Relaxed surfaces of YIrGe2 (Immm)

Miller indices refer to the conventional cell with roughly a = 4.3 Å, b = 8.8 Å, c = 16.0 Å. A slab's termination, or an adsorbate's site, needn't be the most stable one. Unless it was free, the lattice is the bulk crystal's, which may come from another functional.

A (001) slab (16 Ge, 8 Ir and 8 Y atoms), relaxed in RPBE:
32
Lattice="8.6452 0 0 0 8.9656 0 0 0 23.4253" pbc="T T F"
Y 0.08 2.065 8.113
Y 0.08 6.901 8.113
Ge 6.683 0 8.815
Ge 2.049 0 8.882
Ge 6.971 4.483 8.959
Ge 1.822 4.483 9.058
Ir 6.533 2.231 10.006
Ir 6.533 6.735 10.006
Ir 2.175 2.207 10.083
Ir 2.175 6.759 10.083
Ge 4.339 3.141 10.779
Ge 4.339 5.824 10.779
Y 4.318 0 10.862
Ge 0.04 3.096 10.995
Ge 0.04 5.869 10.995
Y 0.026 0 11.124
Y 6.458 4.483 12.302
Ge 6.444 1.386 12.43
Ge 6.444 7.579 12.43
Ge 2.145 1.342 12.646
Y 2.166 4.483 12.563
Ge 2.145 7.624 12.646
Ir 4.309 2.276 13.343
Ir 4.309 6.69 13.343
Ir 8.596 2.252 13.419
Ir 8.596 6.714 13.419
Ge 4.662 0 14.368
Ge 8.158 0 14.466
Ge 4.435 4.483 14.543
Ge 8.446 4.483 14.611
Y 6.404 2.418 15.312
Y 6.404 6.547 15.312

A (001) slab with C added as an adsorbate (1 C, 16 Ge, 8 Ir and 8 Y atoms), relaxed in RPBE with the first 16 atoms held:
33
Lattice="8.6452 0 0 0 8.9656 0 0 0 23.4253" pbc="T T F"
Y 0.08 2.065 6.863
Y 0.08 6.901 6.863
Ge 2.049 0 7.632
Ge 6.683 0 7.565
Ge 6.971 4.483 7.709
Ge 1.822 4.483 7.808
Ir 2.175 2.207 8.833
Ir 6.533 2.231 8.756
Ir 6.533 6.735 8.756
Ir 2.175 6.759 8.833
Ge 4.339 3.141 9.529
Ge 4.339 5.824 9.529
Y 4.318 0 9.612
Ge 0.04 3.096 9.745
Ge 0.04 5.869 9.745
Y 0.026 0 9.874
Y 6.464 4.483 11.047
Ge 6.445 1.422 11.161
Ge 6.445 7.543 11.161
Y 2.183 4.483 11.25
Ge 2.158 1.355 11.405
Ge 2.158 7.611 11.405
Ir 4.325 2.281 12.14
Ir 4.325 6.684 12.14
Ir 8.6 2.264 12.192
Ir 8.6 6.702 12.192
Ge 4.709 0 13.192
Ge 8.176 0 13.263
Ge 4.413 4.483 13.263
Ge 8.513 4.483 13.33
Y 6.429 2.318 14.174
Y 6.429 6.647 14.174
C 6.424 0 14.355

A (001) slab with C added as an adsorbate (1 C, 16 Ge, 8 Ir and 8 Y atoms), relaxed in RPBE with the first 16 atoms held:
33
Lattice="8.6452 0 0 0 8.9656 0 0 0 23.4253" pbc="T T F"
Y 0.08 2.065 6.863
Y 0.08 6.901 6.863
Ge 2.049 0 7.632
Ge 6.683 0 7.565
Ge 6.971 4.483 7.709
Ge 1.822 4.483 7.808
Ir 2.175 2.207 8.833
Ir 6.533 2.231 8.756
Ir 6.533 6.735 8.756
Ir 2.175 6.759 8.833
Ge 4.339 3.141 9.529
Ge 4.339 5.824 9.529
Y 4.318 0 9.612
Ge 0.04 3.096 9.745
Ge 0.04 5.869 9.745
Y 0.026 0 9.874
Y 6.46 4.483 11.074
Ge 6.44 1.396 11.169
Ge 6.44 7.569 11.169
Y 2.189 4.483 11.289
Ge 2.148 1.351 11.382
Ge 2.148 7.614 11.382
Ir 4.309 2.271 12.108
Ir 4.309 6.694 12.108
Ir 8.598 2.231 12.176
Ir 8.598 6.734 12.176
Ge 4.482 0 13.088
Ge 8.355 0 13.236
Ge 4.547 4.483 13.29
Ge 8.335 4.483 13.354
Y 6.406 2.22 14.126
Y 6.406 6.747 14.126
C 6.422 4.484 14.187
